Relaxed structures: amorphous Si86Ti9Y5 oxynitride with 31% N

A learned potential made each cell by melting and quenching, and set its density. DFT then relaxed only the atoms.

A cell of the glass (N16O35Si26Ti2Y2), relaxed in r2SCAN:
81
Lattice="10.231 0 0 0 10.231 0 0 0 10.231" pbc="T T T"
O 1.3 3.553 0.164
O 4.296 9.785 0.206
O 7.237 1.205 0.302
O 5.659 3.124 0.284
Si 2.793 0.238 0.361
O 0.915 7.282 0.452
Ti 5.107 8.228 0.706
O 3.056 1.736 0.976
O 3.533 7.435 0.955
Si 6.707 2.457 1.35
Si 1.802 2.646 1.422
N 8.242 3.1 1.534
N 8.284 5.827 1.504
Si 2.016 7.864 1.532
N 1.895 9.596 1.508
O 0.516 1.572 1.632
O 9.47 9.303 1.937
Si 0.472 0.013 2.33
Si 8.579 4.451 2.439
O 5.67 8.327 2.428
O 5.884 2.389 2.819
O 2.039 3.457 2.765
Y 9.442 7.421 2.929
O 10.096 4.714 3.109
N 1.562 7.37 3.055
O 4.147 6.657 3.742
O 7.822 4.328 3.851
Si 5.441 7.632 3.932
O 0.391 0.128 3.975
Si 1.123 4.111 3.957
Si 2.578 6.788 4.269
Si 5.387 2.818 4.361
N 6.916 6.896 4.429
O 3.779 2.669 4.594
O 1.988 5.303 4.626
O 5.608 4.378 4.83
Si 6.987 5.234 4.871
N 9.264 8.232 5.125
N 0.973 2.932 5.24
O 5.042 8.593 5.197
O 8.251 0.553 5.258
Si 9.66 9.897 5.276
O 6.115 1.914 5.519
O 2.725 7.621 5.703
Si 2.662 2.727 5.78
Si 7.932 7.419 5.873
Si 7.454 1.479 6.321
N 7.858 5.566 6.335
O 2.807 1.278 6.483
Si 4.096 8.122 6.46
Si 10.204 2.373 6.596
N 0.111 0.56 6.71
N 8.48 2.829 6.783
O 2.82 3.879 6.915
N 7.279 8.264 7.123
O 4.609 6.822 7.374
Si 7.714 4.286 7.48
O 3.955 9.415 7.459
O 7.086 0.861 7.824
Si 3.365 0.669 7.853
N 6.016 4.176 7.925
O 0.585 2.968 8.009
O 0.529 8.526 8.299
Si 0.489 10.139 8.262
Si 5.145 5.661 8.411
O 4.358 1.819 8.535
Ti 2.051 4.343 8.537
O 1.099 5.9 8.503
Si 7.391 7.776 8.652
N 2.043 0.411 8.99
Si 4.973 3.276 9.037
O 8.325 4.468 9.095
O 9.334 0.413 9.215
N 3.888 4.663 9.157
Si 0.292 7.174 9.176
Si 7.617 0.302 9.25
N 8.825 7.03 9.274
N 6.309 6.555 9.494
O 7.007 9.075 9.655
Y 9.53 2.628 9.992
Si 7.929 5.83 10.107

A cell of the glass (N15O35Si25Ti3Y), relaxed in r2SCAN:
79
Lattice="10.1116 0 0 0 10.1116 0 0 0 10.1116" pbc="T T T"
Si 6.652 4.561 0.056
Y 2.09 4.394 0.403
Si 3.852 7.575 0.413
O 5.419 8.068 0.437
O 8.223 4.358 0.454
O 9.823 8.752 0.572
Si 6.56 9.174 0.566
O 5.944 0.502 0.728
O 2.911 8.854 0.806
Ti 5.094 2.118 0.901
Si 2.8 0.331 1.049
O 0.421 5.496 1.081
N 3.55 6.154 1.238
O 0.181 2.998 1.413
O 6.098 5.233 1.415
Si 9.443 4.445 1.527
O 1.332 0.677 1.609
O 7.546 8.586 1.716
N 3.836 3.489 1.808
Si 4.609 5.108 1.995
Si 9.095 9.103 2.035
N 8.775 0.748 2.082
O 3.893 0.686 2.247
Si 0.166 1.573 2.242
O 6.453 2.493 2.255
Si 7.382 1.396 2.971
O 9.078 4.52 3.135
N 9.955 8.515 3.284
Si 3.771 3.48 3.534
O 4.783 4.795 3.645
Si 4.513 0.612 3.747
N 6.182 0.375 3.83
O 0.569 1.884 3.798
O 2.369 4.167 4.053
O 4.069 2.091 4.323
O 3.153 6.883 4.329
N 8.128 1.662 4.515
O 5.8 7.463 4.498
O 3.865 9.427 4.496
Si 9.447 5.053 4.625
Si 10.025 7.62 4.608
O 0.811 6.017 4.705
Si 2.463 5.536 4.935
N 8.626 6.559 4.89
Si 4.278 7.902 4.861
Si 9.68 2.058 5.073
Si 7.215 0.397 5.209
Si 7.227 7.438 5.31
O 7.762 8.973 5.405
N 9.715 3.7 5.674
O 0.598 8.333 5.933
N 9.925 0.95 6.397
N 3.131 5.125 6.441
O 4.169 7.819 6.495
O 7.005 0.848 6.774
O 6.822 6.943 6.813
Si 0.675 9.661 6.869
O 3.192 2.346 7.339
Si 9.709 3.868 7.448
Si 2.628 3.893 7.543
O 8.703 5.133 7.518
N 2.217 9.806 7.575
Si 3.582 8.732 7.737
Ti 8.478 0.935 7.793
Ti 4.425 5.943 7.902
Si 7.589 6.157 8.03
O 4.542 10.032 8.043
O 8.783 2.637 8.13
O 9.693 9.388 8.131
N 1.09 3.948 8.198
Si 3.273 1.005 8.269
O 3.609 4.534 8.775
N 6.246 5.515 8.8
N 3.604 7.396 8.809
O 8.525 7.111 8.959
Si 8.978 8.568 9.358
O 7.601 9.484 9.359
O 5.932 3.135 9.819
N 3.267 1.395 9.923

A cell of the glass (N16O35Si25Ti3Y2), relaxed in r2SCAN:
81
Lattice="10.208 0 0 0 10.208 0 0 0 10.208" pbc="T T T"
O 5.782 5.007 0.03
O 7.135 10.174 0.025
Si 7.676 8.66 0.204
O 3.415 1.282 0.56
N 6.341 2.41 0.612
O 8.289 5.644 0.587
Si 7.679 1.442 0.678
O 1.105 2.143 1.36
Y 4.483 9.527 1.425
O 3.417 3.677 1.519
O 0.47 8.236 1.599
Si 2.672 2.273 1.786
N 8.079 8.442 1.786
Ti 4.751 4.875 1.99
N 8.198 0.993 2.253
Ti 8.389 5.201 2.413
O 3.626 6.225 2.37
Si 9.461 8.008 2.651
N 6.671 5.722 2.793
O 3.239 8.755 2.896
Si 7.645 9.675 2.912
O 8.891 3.515 3.02
N 9.615 6.431 3.347
N 6.04 9.548 3.363
N 2.85 1.964 3.504
Si 8.933 1.95 3.47
N 5.036 4.073 3.648
Si 3.308 7.309 3.591
O 0.212 1.365 3.851
N 8.992 9.102 3.919
Si 3.87 3.117 4.383
O 1.862 7.037 4.388
Ti 5.934 5.59 4.465
N 4.722 7.18 4.583
Si 1.595 1.398 4.672
Si 0.374 6.505 4.745
O 8.036 1.692 4.821
Si 5.574 8.687 4.768
O 2.874 4.327 4.887
O 7.008 8.107 5.498
Si 8.562 8.623 5.461
O 2.009 0.093 5.59
O 4.538 2.344 5.643
O 0.508 5.18 5.715
O 1.334 2.556 5.815
O 7.169 4.944 5.778
N 4.673 9.735 5.831
O 9.693 7.447 5.89
Si 1.72 4.104 5.98
Si 8.043 1.17 6.344
Si 4.988 1.058 6.536
O 8.653 9.875 6.495
Si 3.159 9.728 6.665
O 6.534 1.222 6.946
O 8.929 2.149 7.241
O 5.071 4.986 7.205
Si 6.699 5.025 7.306
O 2.35 4.453 7.416
O 2.816 8.344 7.396
N 3.737 0.828 7.763
Y 9.737 6.397 8.072
Si 3.755 4.756 8.159
N 7.439 6.157 8.25
O 7.031 3.573 8.387
O 9.684 4.326 8.43
Si 8.759 3.06 8.553
O 3.533 6.165 8.902
Si 2.822 7.657 8.934
N 4.209 3.286 8.997
Si 3.242 1.818 9.085
O 1.617 2.064 9.05
N 1.173 7.472 9.24
O 9.015 8.284 9.547
Si 5.803 3.392 9.666
N 9.051 2.08 9.942
Si 7.007 6.102 9.869
O 3.618 8.588 9.961
O 0.567 10.156 10.091
Si 0.499 1.559 10.156
O 6.446 7.613 10.184
Si 0.367 8.549 10.202

A cell of the glass (N15O35Si25Ti3Y), relaxed in r2SCAN:
79
Lattice="10.1116 0 0 0 10.1116 0 0 0 10.1116" pbc="T T T"
O 0.34 1.794 0.07
Si 6.924 7.414 0.226
O 4.686 3.226 0.293
Si 1.524 0.764 0.482
Si 4.789 1.495 0.462
O 0.364 7.675 0.468
N 3.082 1.362 0.802
O 1.563 4.308 1.101
Si 4.192 6.479 1.058
O 5.682 7.127 1.2
Si 10.083 4.397 1.329
O 8.067 7.825 1.273
O 3.212 7.668 1.462
Ti 3.12 3.557 1.608
Si 9.548 7.507 1.74
O 0.891 0.057 1.837
N 5.571 0.947 1.863
O 4.02 5.108 1.925
O 9.752 5.86 2.143
O 9.51 3.244 2.259
O 8.301 0.286 2.426
Y 3.665 9.518 2.709
Si 6.875 0.962 2.946
Si 9.815 10.092 2.971
O 2.84 3.025 3.26
N 9.878 8.25 3.263
N 7.435 2.418 3.783
Si 9.161 2.807 3.786
O 2.53 0.512 4.122
N 10.074 1.33 4.111
Ti 10.047 6.381 4.188
O 6.319 0.117 4.287
O 3.831 8.356 4.464
N 9.602 4.253 4.684
Si 3.327 3.359 4.762
O 4.884 2.944 4.906
O 3.201 4.985 4.922
Si 1.435 1.139 5.062
O 6.076 7.381 5.066
Si 6.485 2.869 5.151
O 1.314 6.933 5.306
O 7.01 4.359 5.538
N 8.728 6.586 5.486
Si 4.705 8.038 5.727
N 2.194 2.563 5.82
Si 8.535 4.857 5.839
Si 6.699 0.076 5.885
Si 2.542 6.023 5.982
Si 7.348 7.459 6.036
N 8.047 9.069 6.105
O 0.849 10.079 6.139
Ti 9.909 8.65 6.287
N 6.769 1.723 6.467
N 3.765 6.962 6.744
N 5.462 9.316 6.749
O 1.739 5.053 7.01
Si 1.948 3.458 7.277
O 6.821 6.596 7.324
O 8.584 4.735 7.48
O 0.587 2.909 7.936
O 9.951 8.245 8.019
Si 6.659 2.203 8.151
O 3.33 3.462 8.19
Si 7.214 5.283 8.223
N 6.113 3.91 8.309
Si 3.613 7.127 8.45
Si 5.496 9.455 8.487
O 2.033 7.197 8.72
O 8.199 2.164 8.756
O 4.196 8.58 8.93
N 5.571 1.049 9.004
Si 4.552 4.186 9.021
Si 9.654 2.762 9.167
Si 0.958 8.255 9.217
O 6.699 8.633 9.276
O 1.534 9.735 9.43
N 4.212 5.838 9.453
O 7.389 5.998 9.665
O 9.428 4.177 9.98

A cell of the glass (N16O35Si26Ti2Y2), relaxed in r2SCAN:
81
Lattice="10.231 0 0 0 10.231 0 0 0 10.231" pbc="T T T"
O 8.928 0.27 0.269
N 6.66 1.51 0.937
Si 9.052 3.551 0.99
Si 1.301 5.77 1.09
O 7.366 8.291 1.054
N 3.133 8.91 1.173
Si 3.578 3.713 1.441
O 2.822 5.243 1.42
N 0.792 7.429 1.376
N 0.213 4.539 1.475
Si 9.535 0.588 1.742
O 7.634 3.937 1.671
O 0.769 10.14 1.701
N 9.787 2.234 1.806
Si 1.647 8.849 1.974
Si 6.548 2.7 2.064
O 2.371 2.824 2.129
N 5.055 3.727 2.33
Si 0.807 3.193 2.411
Si 7.609 8.826 2.597
Y 4.449 8.59 2.942
N 8.674 10.111 3.049
O 8.008 7.412 3.383
N 6.299 9.544 3.407
O 2.102 9.053 3.642
N 7.031 2.179 3.797
Ti 5.355 4.914 3.803
O 0.553 3.442 3.98
N 4.508 6.51 4.009
Si 7.339 0.495 4.127
O 7.297 4.83 4.346
O 0.062 6.244 4.68
Ti 8.469 6.315 4.666
O 0.903 1.005 4.819
Si 6.899 3.323 5.085
Si 1.51 9.773 5.08
O 4.387 8.734 5.23
O 4.438 1.262 5.277
Si 1.056 2.602 5.264
N 5.234 3.795 5.326
O 2.609 3.056 5.391
Si 4.097 7.119 5.53
O 0.53 8.62 5.665
O 7.438 0.306 5.821
O 2.513 6.842 5.838
Si 0.913 7.044 5.821
Si 4.071 2.732 5.968
Si 4.219 10.119 6.093
O 2.604 10.003 6.29
O 8.181 6.991 6.354
O 7.652 3.238 6.462
O 0.282 3.029 6.568
O 4.994 6.82 6.829
O 0.351 6.431 7.233
O 5.298 10.166 7.255
Si 6.91 0.315 7.437
N 4.019 2.759 7.696
Si 8.973 6.478 7.699
O 8.648 4.914 7.894
Si 7.709 3.391 8.16
N 7.46 1.68 8.352
Y 0.572 4.027 8.378
Si 4.9 6.87 8.461
O 6.338 4.077 8.72
Si 4.746 3.889 8.824
O 4.217 5.446 8.841
O 3.953 8.092 8.906
N 7.151 9.599 8.9
Si 3.113 2.009 9.068
O 1.572 2.381 9.131
O 6.387 7.017 9.114
O 3.309 0.403 9.239
N 9.044 7.438 9.159
O 1.427 8.689 9.253
O 8.911 3.371 9.594
Si 7.483 8.136 9.637
O 1.081 5.993 9.663
Si 2.981 9.117 9.727
Si 0.432 7.556 9.846
Si 7.481 0.825 9.889
N 3.959 3.104 10.133

A cell of the glass (N15O33Si24Ti3Y), relaxed in r2SCAN:
76
Lattice="9.9801 0 0 0 9.9801 0 0 0 9.9801" pbc="T T T"
Si 5.494 9.078 0.004
O 2.095 7.031 0.177
O 3.781 4.996 0.323
O 1.232 0.673 0.487
O 5.912 3.391 0.451
Si 4.294 3.461 0.465
O 8.45 3.606 0.651
O 6.908 5.779 0.701
Si 3.575 6.584 0.669
Si 9.903 4.294 0.817
Si 7.071 4.226 1.201
O 0.901 3.144 1.429
O 5.224 9.747 1.503
Si 0.739 1.555 1.757
O 9.16 1.116 1.914
O 3.859 2.872 1.911
O 9.663 5.501 1.869
O 3.815 6.79 2.268
O 9.003 7.897 2.396
O 7.064 4.09 2.804
Ti 8.656 9.651 2.876
Si 8.939 6.415 2.991
O 2.063 8.558 2.998
Si 5.4 0.005 3.118
N 1.511 1.23 3.256
Si 4.096 2.952 3.524
Si 3.358 7.682 3.524
O 7.346 6.376 3.554
N 7.011 9.831 3.576
N 4.513 1.305 3.971
Si 1.379 9.626 4.045
N 4.934 4.369 4.102
O 9.898 3.345 4.216
Si 6.562 4.965 4.19
N 4.622 8.809 4.178
O 9.779 9.433 4.34
Si 1.311 2.536 4.378
N 2.679 3.538 4.379
O 9.639 5.963 4.419
N 2.928 6.58 4.773
Si 3.525 4.94 4.969
Y 6.962 8.155 5.128
Si 3.869 0.236 5.216
Si 9.335 4.531 5.187
O 5.849 6.291 5.436
N 2.382 9.263 5.445
N 7.639 4.371 5.485
O 1.204 1.632 5.714
Si 2.701 7.636 6.148
O 0.304 4.439 6.528
O 3.941 4.975 6.582
N 3.673 1.126 6.774
Si 5.024 6.193 6.857
O 4.181 7.619 6.931
O 7.801 8.708 6.974
Si 1.931 1.181 7.077
O 1.631 7.027 7.178
Ti 6.963 3.993 7.278
O 5.893 2.521 7.469
O 8.463 3.457 8
Si 0.124 3.689 7.982
O 1.495 9.84 7.966
Si 4.696 1.621 8.099
N 6.168 5.766 8.053
N 0.95 2.204 8.173
Si 8.294 8.76 8.505
Ti 0.933 6.646 8.819
O 9.417 7.604 8.829
O 9.001 0.206 8.936
O 5.174 0.284 8.909
Si 0.55 0.727 8.997
O 3.851 2.539 9.178
N 0.465 4.807 9.243
Si 6.297 6.731 9.499
N 7.009 8.345 9.555
N 4.775 7.494 9.887
